Hexagonal Y4P2S3 from first principles

The formula and the starting structure were drawn at random, so another structure may well be more stable.

Method
We optimised the atoms and lattice with plane-wave r2SCAN in VASP, keeping the symmetry. For comparison we relaxed it with LDA (GPAW) and the machine-learned potential MACE-MPA-0.

Computing times, on virtual CPUs of a shared server
Method | k-points | One run
r2SCAN (VASP) | 4×4×6 | not given
r2SCAN (GPAW) | 4×4×6 | 4.2 min on 4 CPUs
LDA (GPAW) | 4×4×6 | 3.2 min on 2 CPUs
rSCAN (VASP) | 4×4×6 | not given
HSEsol (VASP) | 2×2×4 | not given
MACE-MPA-0 | n/a | under 1 s on 1 CPU
One run is the wall time to compute the 9-atom cell from scratch, at fixed geometry with those k-points, plus any analysis of its bands, orbitals and charges, which differs between methods.

The formation energy's elemental references include orthorhombic P and the S8 molecule.

Structure
The crystal is hexagonal (P-6m2). Its primitive cell in fractional coordinates:
a, b, c = 8.204, 8.204, 3.84 Å; α, β, γ = 90°, 90°, 120°
P 0 0 0
P 0.6667 0.3333 0
S 0.5971 0.7985 0.5
S 0.2015 0.4029 0.5
S 0.2015 0.7985 0.5
Y 0.8389 0.1611 0.5
Y 0.3333 0.6667 0
Y 0.8389 0.6777 0.5
Y 0.3223 0.1611 0.5

Properties
Formation energy (eV/atom): r2SCAN gives −1.860, LDA gives −1.718, MACE-MPA-0 gives −1.543
Volume per atom (Å³): r2SCAN gives 24.87, LDA gives 23.20, MACE-MPA-0 gives 25.00
Bulk modulus (GPa): MACE-MPA-0 gives 70

It has no band gap in r2SCAN.

Stability
At 0 K, MACE-MPA-0 finds a vibration that is very soft or unstable.